Relaxed structures from a DFT study of interstitial H at the I2 stacking fault on (0001) in CdS (P63mc)

They can include metastable forms and reference structures, such as a clean host or a free molecule. Learned potentials proposed many of the starting structures, and made any amorphous part.

A guest at one site (Cd96HS96, charge +1), relaxed in r2SCAN:
193
Lattice="12.4917 -7.2121 0 0 14.4242 0 -2.082 -1.202 27.0713" pbc="T T T"
Cd 0 0.004 -0.001
S 6.244 -3.601 2.538
S 10.41 -3.587 2.531
S 4.173 -0.001 2.534
S 8.328 0.008 2.539
S 2.083 3.625 2.531
S 6.249 3.611 2.538
S 10.41 3.61 2.55
S 0.001 7.218 2.539
S 4.165 7.22 2.539
S 8.321 7.211 2.534
S 2.084 10.822 2.55
S 0.001 0.01 2.56
Cd 10.392 -5.99 3.327
Cd 2.102 1.222 3.327
Cd 4.167 -2.4 3.364
Cd 8.324 -2.396 3.353
Cd 6.247 1.209 3.357
Cd 10.411 1.202 3.359
Cd 0.001 4.817 3.36
Cd 4.169 4.816 3.353
Cd 8.326 4.812 3.364
Cd 2.082 8.414 3.359
Cd 6.246 8.422 3.356
Cd 0.001 12.021 3.354
S 10.378 -5.979 5.891
S 4.162 -2.401 5.925
S 8.317 -2.396 5.909
S 2.116 1.233 5.891
S 6.245 1.211 5.914
S 10.414 1.197 5.919
S 0.001 4.813 5.919
S 4.176 4.816 5.909
S 8.332 4.811 5.926
S 2.08 8.409 5.919
S 6.248 8.423 5.913
S 0.001 12.026 5.933
Cd 0.001 0.04 6.532
Cd 6.247 -3.603 6.745
Cd 10.4 -3.579 6.733
Cd 4.173 0.003 6.735
Cd 8.322 0.004 6.726
Cd 2.093 3.633 6.733
Cd 6.246 3.609 6.745
Cd 10.407 3.597 6.716
Cd 4.172 7.216 6.726
Cd 8.32 7.215 6.735
Cd 2.087 10.809 6.716
Cd 0.001 7.21 6.751
S 0 0.383 9.168
S 6.241 -3.614 9.3
S 10.404 -3.554 9.292
S 4.167 -0.012 9.296
S 8.291 -0.017 9.283
S 6.253 3.598 9.3
S 10.36 3.566 9.293
S 2.089 3.657 9.292
S 0.001 7.238 9.309
S 4.203 7.194 9.283
S 8.326 7.2 9.295
S 2.135 10.778 9.293
H -0.002 13.531 9.585
Cd 10.355 1.128 10.141
Cd 2.139 8.34 10.141
Cd 10.256 -5.897 10.206
Cd 4.195 -2.397 10.176
Cd 8.303 -2.4 10.151
Cd 6.244 1.205 10.15
Cd 2.237 1.313 10.206
Cd 0.001 4.835 10.153
Cd 4.19 4.811 10.15
Cd 8.299 4.816 10.176
Cd 6.25 8.417 10.15
Cd 0.002 11.266 10.42
S 10.412 -6.015 12.713
S 4.179 -2.42 12.706
S 8.333 -2.41 12.693
S 2.082 1.197 12.714
S 6.241 1.193 12.693
S 10.417 1.204 12.688
S 0.001 4.812 12.693
S 4.161 4.802 12.693
S 8.315 4.792 12.705
S 2.077 8.416 12.688
S 6.253 8.405 12.693
S 0.001 12 12.77
Cd 10.409 -1.204 13.545
Cd 8.323 2.382 13.549
Cd 2.085 6.008 13.545
Cd 4.171 9.595 13.549
Cd 8.319 -4.805 13.562
Cd 2.128 -1.206 13.557
Cd 6.26 -1.206 13.553
Cd 0.001 2.42 13.551
Cd 4.176 2.407 13.562
Cd 6.234 6.007 13.553
Cd 10.366 6.006 13.556
Cd 0.001 9.559 13.632
S 8.329 -4.812 16.095
S 2.082 -1.206 16.089
S 6.247 -1.206 16.089
S 10.41 -1.205 16.083
S 0.001 2.403 16.086
S 4.166 2.4 16.095
S 8.328 2.398 16.086
S 2.084 6.007 16.083
S 6.247 6.006 16.089
S 10.412 6.006 16.088
S 0.001 9.603 16.14
S 4.165 9.61 16.086
Cd 6.245 -3.61 16.936
Cd 10.41 -3.607 16.936
Cd 0.001 0.001 16.935
Cd 4.167 -0.005 16.938
Cd 8.329 -0.005 16.938
Cd 2.083 3.605 16.934
Cd 6.249 3.603 16.937
Cd 10.398 3.606 16.945
Cd 4.165 7.207 16.939
Cd 8.327 7.207 16.938
Cd 2.096 10.818 16.946
Cd 0.001 7.185 16.954
S 6.246 -3.607 19.475
S 10.411 -3.607 19.475
S 0 -0.001 19.474
S 4.164 -0.002 19.476
S 8.329 -0.001 19.477
S 2.082 3.605 19.474
S 6.248 3.605 19.476
S 10.408 3.607 19.482
S 0.001 7.206 19.489
S 4.165 7.21 19.477
S 8.33 7.21 19.477
S 2.084 10.819 19.483
Cd 8.328 -4.81 20.311
Cd 2.082 -1.2 20.316
Cd 6.247 -1.203 20.311
Cd 10.407 -1.206 20.318
Cd 0.001 2.403 20.312
Cd 4.165 2.403 20.309
Cd 8.328 2.402 20.317
Cd 2.086 6.006 20.317
Cd 6.248 6.009 20.314
Cd 10.411 6.011 20.318
Cd 0 9.615 20.312
Cd 4.166 9.614 20.314
S 8.328 -4.808 22.856
S 2.081 -1.199 22.86
S 6.248 -1.199 22.855
S 10.409 -1.199 22.86
S 0.002 2.404 22.856
S 4.166 2.406 22.853
S 8.33 2.406 22.861
S 2.083 6.012 22.86
S 6.248 6.012 22.858
S 10.411 6.012 22.861
S -0.002 9.619 22.857
S 4.164 9.618 22.857
Cd 6.247 -3.603 23.683
Cd 10.41 -3.605 23.681
Cd 0 0.002 23.692
Cd 4.166 0.003 23.683
Cd 8.327 0.002 23.689
Cd 2.084 3.607 23.684
Cd 6.247 3.607 23.685
Cd 10.411 3.609 23.693
Cd 0.001 7.215 23.687
Cd 4.166 7.214 23.685
Cd 8.329 7.214 23.69
Cd 2.081 10.819 23.684
S 6.244 -3.6 26.232
S 10.41 -3.6 26.229
S -0.001 0.003 26.242
S 4.166 0.005 26.232
S 8.329 0.006 26.238
S 2.086 3.611 26.232
S 6.249 3.608 26.234
S 10.411 3.611 26.245
S 0 7.218 26.236
S 4.164 7.217 26.233
S 8.33 7.215 26.241
S 2.08 10.82 26.234
Cd 8.328 -4.799 27.048
Cd 0.001 2.413 27.049
Cd 4.163 -4.803 27.055
Cd 2.086 -1.2 27.05
Cd 6.246 -1.197 27.057
Cd 4.166 2.408 27.056
Cd 8.328 2.408 27.064
Cd -2.081 6.014 27.056
Cd 2.082 6.015 27.056
Cd 6.243 6.012 27.051
Cd 0.001 9.619 27.064

A guest at one site (Cd96HS96, charge +1), relaxed in r2SCAN:
193
Lattice="12.4917 -7.2121 0 0 14.4242 0 -2.082 -1.202 27.0713" pbc="T T T"
Cd 0.001 0.001 0.066
S 6.255 -3.609 2.534
S 10.409 -3.565 2.517
S 4.2 -0.017 2.517
S 8.328 0.001 2.531
S 2.085 3.647 2.517
S 6.238 3.603 2.534
S 10.377 3.586 2.517
S 0.001 7.223 2.534
S 4.165 7.213 2.531
S 8.294 7.195 2.517
S 2.116 10.798 2.517
S 0.001 0.001 2.684
Cd 10.312 -5.952 3.292
Cd 2.182 1.261 3.292
Cd 0.001 11.907 3.292
Cd 4.179 -2.411 3.362
Cd 8.318 -2.391 3.368
Cd 6.262 1.207 3.368
Cd 10.406 1.189 3.368
Cd 0.001 4.826 3.362
Cd 4.175 4.821 3.368
Cd 8.314 4.801 3.362
Cd 2.087 8.401 3.368
Cd 6.231 8.419 3.368
Cd 0.001 0.001 5.761
S 10.35 -5.974 5.885
S 4.176 -2.409 5.914
S 8.326 -2.401 5.92
S 2.143 1.238 5.885
S 6.249 1.204 5.92
S 10.41 1.2 5.919
S 0.001 4.822 5.914
S 4.167 4.811 5.92
S 8.318 4.803 5.914
S 2.083 8.412 5.92
S 6.244 8.417 5.919
S 0.001 11.951 5.885
Cd 6.257 -3.61 6.764
Cd 10.417 -3.568 6.755
Cd 4.193 -0.022 6.755
Cd 8.329 0.001 6.755
Cd 2.076 3.644 6.755
Cd 6.237 3.602 6.764
Cd 10.376 3.595 6.755
Cd 0.001 7.225 6.764
Cd 4.165 7.213 6.755
Cd 8.3 7.19 6.755
Cd 2.117 10.807 6.755
H 0.004 0.003 8.32
S 6.249 -3.606 9.31
S 10.412 -3.586 9.302
S 4.18 -0.009 9.302
S 8.329 0.002 9.303
S 2.082 3.626 9.302
S 6.244 3.606 9.309
S 10.394 3.599 9.301
S 0.001 7.216 9.31
S 4.165 7.213 9.303
S 8.313 7.204 9.301
S 2.1 10.811 9.302
S 0.002 0.002 9.664
Cd 10.259 -5.921 10.223
Cd 4.176 -2.409 10.169
Cd 8.318 -2.391 10.155
Cd 6.262 1.207 10.155
Cd 10.406 1.188 10.155
Cd 2.235 1.291 10.226
Cd 0.001 4.822 10.169
Cd 4.175 4.821 10.155
Cd 8.318 4.803 10.167
Cd 2.088 8.401 10.155
Cd 6.231 8.419 10.155
Cd 0.001 11.847 10.223
S 10.403 -6.004 12.739
S 4.169 -2.405 12.704
S 8.33 -2.404 12.697
S 2.091 1.208 12.741
S 6.245 1.203 12.697
S 10.411 1.205 12.697
S 0.001 4.814 12.704
S 4.164 4.808 12.697
S 8.325 4.807 12.702
S 2.082 8.418 12.697
S 6.248 8.415 12.697
S 0.001 12.013 12.739
Cd 6.252 -1.199 13.547
Cd 10.406 -1.198 13.548
Cd 8.328 2.401 13.546
Cd 2.087 6.015 13.547
Cd 6.242 6.013 13.546
Cd 4.165 9.612 13.548
Cd 8.31 -4.796 13.571
Cd 2.097 -1.209 13.563
Cd 0.001 2.422 13.563
Cd 4.185 2.417 13.573
Cd 10.396 6.003 13.563
Cd 0.001 9.596 13.571
S 8.325 -4.805 16.104
S 2.082 -1.202 16.099
S 6.247 -1.2 16.088
S 10.41 -1.202 16.089
S 0 2.405 16.099
S 4.171 2.409 16.107
S 8.33 2.406 16.087
S 2.084 6.011 16.088
S 6.248 6.012 16.087
S 10.409 6.011 16.099
S 0 9.614 16.104
S 4.163 9.617 16.089
Cd 6.241 -3.602 16.935
Cd 10.409 -3.603 16.939
Cd 0 0.001 16.939
Cd 4.167 0 16.934
Cd 8.329 0.003 16.93
Cd 2.082 3.61 16.934
Cd 6.256 3.613 16.94
Cd 10.408 3.606 16.938
Cd 0.001 7.207 16.935
Cd 4.166 7.212 16.93
Cd 8.326 7.212 16.938
Cd 2.083 10.818 16.939
S 6.249 -3.606 19.478
S 10.41 -3.608 19.482
S -0.002 0 19.481
S 4.161 -0.001 19.477
S 8.328 0.006 19.474
S 2.079 3.606 19.477
S 6.252 3.611 19.483
S 10.41 3.61 19.481
S 0.001 7.216 19.478
S 4.169 7.211 19.474
S 8.331 7.212 19.481
S 2.08 10.821 19.482
Cd 8.328 -4.811 20.314
Cd 2.079 -1.199 20.315
Cd 6.247 -1.2 20.3
Cd 10.409 -1.201 20.299
Cd 0 2.401 20.315
Cd 4.166 2.406 20.296
Cd 8.333 2.407 20.317
Cd 2.084 6.012 20.3
Cd 6.25 6.014 20.317
Cd 10.41 6.011 20.32
Cd -0.003 9.619 20.314
Cd 4.164 9.616 20.299
S 6.247 -1.2 22.847
S 10.41 -1.201 22.846
S 4.165 2.406 22.844
S 2.083 6.012 22.847
S 4.164 9.617 22.846
S 8.328 -4.816 22.864
S 2.075 -1.195 22.865
S 0.001 2.396 22.865
S 8.337 2.409 22.866
S 6.255 6.017 22.866
S 10.41 6.011 22.87
S -0.008 9.622 22.864
Cd 6.245 -3.604 23.669
Cd 10.41 -3.602 23.668
Cd -0.007 -0.003 23.711
Cd 4.167 0.003 23.668
Cd 8.329 -0.001 23.67
Cd 2.085 3.608 23.668
Cd 6.244 3.606 23.668
Cd 10.411 3.616 23.711
Cd 0.001 7.211 23.669
Cd 4.163 7.215 23.67
Cd 8.336 7.21 23.711
Cd 2.085 10.818 23.668
S 6.24 -3.602 26.221
S 10.41 -3.598 26.22
S 4.17 0.005 26.22
S 8.329 -0.006 26.222
S 2.089 3.61 26.22
S 6.241 3.604 26.221
S 0 7.207 26.221
S 4.159 7.217 26.222
S 2.088 10.816 26.22
S -0.012 -0.006 26.273
S 10.411 3.622 26.273
S 8.341 7.206 26.273
Cd 8.325 -4.791 27.031
Cd 2.098 -1.206 27.03
Cd 6.246 -1.201 27.048
Cd 0.004 2.421 27.03
Cd 8.316 2.395 27.031
Cd 2.082 6.011 27.048
Cd 6.231 6.006 27.031
Cd 0.013 9.607 27.031
Cd 4.167 -4.808 27.051
Cd 4.162 2.404 27.051
Cd -2.081 6.014 27.051

A guest at one site (Cd96HS96, charge +1), relaxed in r2SCAN:
193
Lattice="12.4917 -7.2121 0 0 14.4242 0 -2.082 -1.202 27.0713" pbc="T T T"
Cd 12.488 -7.212 0.013
Cd 6.244 -3.6 0.01
Cd 10.405 -3.604 0.011
Cd 4.166 0.002 0.009
Cd 8.325 0.004 0.005
Cd 12.486 0.005 0.015
Cd 2.079 3.609 0.009
Cd 6.245 3.608 0.015
Cd 10.406 3.609 0.003
Cd 4.161 7.215 0.009
Cd 8.328 7.212 0.007
Cd 2.078 10.824 0.012
S 10.409 3.609 2.547
S 6.245 -3.603 2.553
S 10.41 -3.605 2.554
S 0 0.001 2.556
S 4.165 0.002 2.553
S 8.327 0.003 2.55
S 2.082 3.608 2.554
S 6.246 3.607 2.557
S 0 7.214 2.557
S 4.164 7.213 2.554
S 8.328 7.212 2.551
S 2.082 10.822 2.555
Cd 10.408 -6.009 3.38
Cd 4.164 -2.401 3.384
Cd 8.327 -2.402 3.378
Cd 2.083 1.204 3.382
Cd 6.246 1.203 3.386
Cd 10.409 1.206 3.378
Cd 0 4.809 3.383
Cd 4.163 4.81 3.384
Cd 8.329 4.81 3.383
Cd 2.083 8.417 3.38
Cd 6.247 8.416 3.379
Cd -0.002 12.02 3.382
S 10.41 -6.011 5.929
S 4.166 -2.403 5.933
S 8.329 -2.407 5.926
S 2.085 1.203 5.933
S 6.248 1.203 5.935
S 10.415 1.206 5.926
S 0.003 4.808 5.933
S 4.166 4.808 5.934
S 8.33 4.809 5.932
S 2.084 8.417 5.929
S 6.249 8.416 5.929
S 0.001 12.019 5.931
Cd 10.411 -3.607 6.75
Cd 0 0 6.746
Cd 8.335 -0.002 6.739
Cd 0.003 7.214 6.749
Cd 4.166 7.215 6.746
Cd 6.247 -3.605 6.754
Cd 4.165 -0.001 6.756
Cd 2.084 3.606 6.756
Cd 6.249 3.608 6.755
Cd 10.411 3.607 6.756
Cd 8.329 7.212 6.754
Cd 2.084 10.82 6.754
S 6.249 -3.603 9.309
S 10.415 -3.612 9.304
S -0.003 -0.003 9.301
S 4.167 0 9.313
S 8.349 -0.01 9.292
S 2.087 3.605 9.314
S 6.249 3.606 9.312
S 10.411 3.604 9.31
S 0.009 7.214 9.303
S 4.167 7.219 9.301
S 8.328 7.211 9.309
S 2.085 10.821 9.309
Cd 10.41 -6.014 10.123
Cd 4.167 -2.406 10.127
Cd 8.336 -2.408 10.121
Cd 2.075 1.195 10.11
Cd 6.27 1.19 10.09
Cd 10.419 1.2 10.122
Cd -0.001 4.81 10.11
Cd 4.168 4.82 10.109
Cd 8.332 4.809 10.128
Cd 2.087 8.419 10.123
Cd 6.248 8.417 10.122
Cd 0.001 12.02 10.122
S 10.414 -6.014 12.683
S 4.166 -2.409 12.689
S 8.34 -2.411 12.68
S 2.071 1.194 12.682
S 6.294 1.176 12.655
S 10.424 1.197 12.68
S -0.01 4.816 12.675
S 4.166 4.825 12.682
S 8.334 4.812 12.689
S 2.089 8.415 12.683
S 6.243 8.412 12.68
S 0.002 12.027 12.68
Cd 4.189 2.391 13.301
Cd 8.328 -4.815 13.491
Cd 2.086 -1.216 13.51
Cd 6.255 -1.226 13.501
Cd 10.403 -1.196 13.523
Cd -0.007 2.422 13.477
Cd 8.354 2.411 13.501
Cd 2.065 6.01 13.477
Cd 6.261 6.016 13.51
Cd 10.417 6.011 13.52
Cd 0.007 9.622 13.491
Cd 4.169 9.612 13.52
S 4.498 2.213 15.932
S 8.29 -4.834 16.048
S 0.005 9.665 16.048
S 2.065 -1.196 16.07
S 6.291 -1.235 16.059
S 10.432 -1.213 16.08
S -0.065 2.383 16.055
S 8.38 2.384 16.06
S 6.233 6.024 16.07
S 10.409 6.025 16.076
S 2.069 6.078 16.055
S 4.152 9.612 16.076
H 3.398 2.848 16.372
Cd 6.235 -3.631 16.924
Cd 10.312 -3.621 16.91
Cd 8.352 -0.012 16.93
Cd 10.427 3.63 16.924
Cd 8.328 7.209 16.928
Cd -0.035 7.307 16.91
Cd 2.086 10.822 16.928
Cd 4.186 -0.192 16.97
Cd -0.009 -0.018 16.963
Cd 6.425 3.686 16.97
Cd 4.176 7.231 16.963
Cd 1.414 3.993 17.188
S 6.246 -3.604 19.465
S 10.413 -3.603 19.455
S -0.002 0.003 19.492
S 4.157 -0.01 19.479
S 8.325 0.003 19.468
S 2.054 3.623 19.539
S 6.252 3.619 19.479
S 10.409 3.608 19.465
S 0.001 7.21 19.455
S 4.161 7.214 19.492
S 8.328 7.216 19.469
S 2.08 10.818 19.469
Cd 8.327 -4.803 20.316
Cd 2.07 -1.215 20.338
Cd 6.256 -1.209 20.325
Cd 10.407 -1.199 20.312
Cd 4.189 2.391 20.3
Cd 8.34 2.401 20.325
Cd 6.252 6.03 20.338
Cd 10.401 6.006 20.322
Cd -0.003 9.616 20.316
Cd 4.165 9.628 20.323
Cd -0.043 2.385 20.378
Cd 2.078 6.059 20.378
S 4.154 2.411 22.834
S 8.324 -4.803 22.854
S 2.078 -1.199 22.869
S 6.242 -1.196 22.859
S 10.407 -1.199 22.85
S -0.012 2.405 22.896
S 8.322 2.407 22.859
S 2.076 6.022 22.896
S 6.243 6.015 22.869
S 10.404 6.012 22.859
S -0.005 9.62 22.854
S 4.161 9.623 22.859
Cd 6.243 -3.601 23.702
Cd 10.392 -3.595 23.715
Cd -0.008 -0.009 23.717
Cd 4.161 0.009 23.699
Cd 8.327 0.002 23.7
Cd 2.08 3.608 23.71
Cd 6.238 3.606 23.699
Cd 10.405 3.609 23.701
Cd -0.017 7.224 23.715
Cd 4.169 7.226 23.716
Cd 8.327 7.219 23.706
Cd 2.077 10.818 23.705
S 6.244 -3.602 26.242
S 4.162 0.006 26.238
S 8.326 0.002 26.239
S 2.082 3.607 26.247
S 6.241 3.607 26.237
S 10.407 3.609 26.241
S 8.327 7.215 26.244
S 2.079 10.821 26.244
S 10.405 -3.601 26.251
S -0.003 0 26.253
S -0.005 7.217 26.252
S 4.163 7.216 26.252

A guest at one site (Cd96HS96, charge +1), relaxed in r2SCAN:
193
Lattice="12.4917 -7.2121 0 0 14.4242 0 -2.082 -1.202 27.0713" pbc="T T T"
Cd 6.245 -3.602 0.003
Cd 10.411 -3.604 0.001
Cd 0 0.002 0.009
Cd 4.163 0 0.008
Cd 8.327 0 0.005
Cd 2.081 3.608 0.008
Cd 6.245 3.607 0.009
Cd 10.41 3.609 -0.001
Cd 0.001 7.212 0.003
Cd 4.162 7.214 0.005
Cd 8.329 7.214 -0.001
Cd 2.083 10.821 0.001
S 6.244 -3.602 2.549
S 10.413 -3.604 2.548
S 10.407 3.609 2.546
S 0.001 7.21 2.549
S 8.327 7.211 2.546
S 2.084 10.822 2.547
S 0.001 0.002 2.556
S 4.164 0.003 2.556
S 8.326 0.002 2.553
S 2.083 3.607 2.556
S 6.245 3.607 2.557
S 4.164 7.212 2.553
Cd 10.406 -6.008 3.367
Cd 4.164 -2.401 3.379
Cd 8.329 -2.405 3.367
Cd 2.083 1.204 3.382
Cd 6.245 1.203 3.382
Cd 10.413 1.204 3.365
Cd 0.001 4.809 3.379
Cd 4.164 4.809 3.382
Cd 8.328 4.809 3.377
Cd 2.08 8.418 3.367
Cd 6.248 8.417 3.365
Cd -0.001 12.018 3.367
S 10.402 -6.006 5.918
S 4.164 -2.402 5.932
S 8.33 -2.41 5.918
S 2.081 1.203 5.938
S 6.247 1.203 5.938
S 10.417 1.206 5.917
S 0.001 4.809 5.932
S 4.164 4.811 5.938
S 8.327 4.809 5.931
S 2.076 8.421 5.918
S 6.252 8.421 5.917
S -0.002 12.014 5.918
Cd 6.248 -3.604 6.746
Cd 10.41 -3.607 6.747
Cd -0.013 -0.006 6.717
Cd 8.341 -0.006 6.718
Cd 10.41 3.605 6.746
Cd 0.002 7.215 6.746
Cd 4.164 7.228 6.718
Cd 8.326 7.215 6.746
Cd 2.08 10.821 6.747
Cd 4.164 -0.001 6.753
Cd 2.08 3.609 6.753
Cd 6.249 3.609 6.752
S 6.25 -3.595 9.302
S 10.416 -3.613 9.302
S -0.044 -0.024 9.276
S 4.164 0.012 9.318
S 8.372 -0.024 9.276
S 2.091 3.602 9.318
S 6.237 3.602 9.317
S 10.403 3.599 9.302
S 0.01 7.213 9.302
S 8.317 7.212 9.302
S 4.164 7.264 9.276
S 2.078 10.829 9.302
Cd 2.02 1.168 10.05
Cd 10.393 -6.01 10.13
Cd 4.164 -2.404 10.114
Cd 8.338 -2.416 10.13
Cd 6.307 1.168 10.05
Cd 10.426 1.202 10.131
Cd -0.001 4.811 10.114
Cd 8.329 4.81 10.114
Cd 4.164 4.88 10.05
Cd 2.075 8.431 10.13
Cd 6.253 8.431 10.131
Cd -0.01 12.008 10.13
S 2.03 1.174 12.647
S 6.297 1.174 12.647
S 4.164 4.869 12.647
S 10.409 -6.009 12.685
S 4.164 -2.419 12.674
S 8.329 -2.402 12.685
S 10.41 1.203 12.685
Cd 4.164 2.405 12.708
S -0.014 4.818 12.674
S 8.342 4.818 12.674
S 2.083 8.416 12.685
S 6.245 8.416 12.685
S -0.001 12.022 12.685
Cd 8.328 -4.807 13.518
Cd 2.094 -1.241 13.519
Cd 6.234 -1.241 13.519
Cd 10.398 -1.194 13.532
Cd -0.029 2.436 13.519
Cd 8.357 2.436 13.519
Cd 2.041 6.022 13.519
Cd 6.287 6.021 13.519
Cd 10.421 6.018 13.532
Cd 0 9.618 13.518
Cd 4.164 9.604 13.532
H 4.167 2.407 15.122
S 8.328 -4.807 16.067
S 2.066 -1.205 16.067
S 6.262 -1.205 16.067
S 10.414 -1.203 16.079
S -0.012 2.394 16.067
S 8.34 2.394 16.068
S 2.086 6.028 16.067
S 6.242 6.027 16.068
S 10.405 6.009 16.079
S 0 9.618 16.067
S 4.164 9.622 16.079
S 4.165 2.406 16.465
Cd 6.254 -3.617 16.926
Cd 10.395 -3.605 16.926
Cd -0.013 -0.006 16.941
Cd 8.341 -0.006 16.942
Cd 10.424 3.607 16.926
Cd -0.007 7.226 16.926
Cd 4.164 7.228 16.942
Cd 8.335 7.227 16.926
Cd 2.074 10.807 16.926
Cd 4.164 -0.184 17.009
Cd 1.922 3.7 17.009
Cd 6.407 3.7 17.011
S 6.246 -3.603 19.466
S 10.411 -3.606 19.466
S 0.001 0.002 19.476
S 4.164 -0.01 19.521
S 8.327 0.002 19.477
S 2.072 3.613 19.521
S 6.256 3.613 19.522
S 10.409 3.607 19.466
S 0.001 7.213 19.466
S 4.164 7.213 19.477
S 8.327 7.213 19.466
S 2.082 10.821 19.466
Cd 8.328 -4.807 20.313
Cd 2.065 -1.213 20.341
Cd 6.262 -1.213 20.341
Cd 10.413 -1.203 20.314
Cd -0.019 2.397 20.341
Cd 4.164 2.405 20.346
Cd 8.348 2.398 20.341
Cd 2.079 6.032 20.341
Cd 6.249 6.033 20.341
Cd 10.407 6.01 20.314
Cd 0 9.618 20.313
Cd 4.164 9.622 20.314
S 8.328 -4.806 22.853
S 2.078 -1.202 22.874
S 6.249 -1.202 22.874
S 10.411 -1.201 22.854
S -0.003 2.403 22.874
S 4.163 2.405 22.875
S 8.332 2.403 22.875
S 2.082 6.015 22.874
S 6.246 6.017 22.875
S 10.409 6.011 22.854
S 0 9.618 22.853
S 4.164 9.619 22.854
Cd 6.247 -3.611 23.701
Cd 10.405 -3.602 23.7
Cd -0.006 -0.002 23.709
Cd 4.163 -0.003 23.707
Cd 8.334 -0.003 23.707
Cd 2.077 3.61 23.707
Cd 6.249 3.61 23.703
Cd 10.416 3.611 23.701
Cd -0.005 7.217 23.701
Cd 4.163 7.221 23.707
Cd 8.334 7.217 23.701
Cd 2.081 10.814 23.7
S 6.246 -3.606 26.243
S 10.411 -3.605 26.242
S 4.163 0.001 26.249
S 8.328 0 26.247
S 2.081 3.607 26.249
S 6.244 3.606 26.245
S 10.411 3.61 26.243
S -0.001 7.214 26.243
S 4.163 7.215 26.247
S 8.33 7.214 26.243
S 2.082 10.821 26.242
S -0.001 0.001 26.25
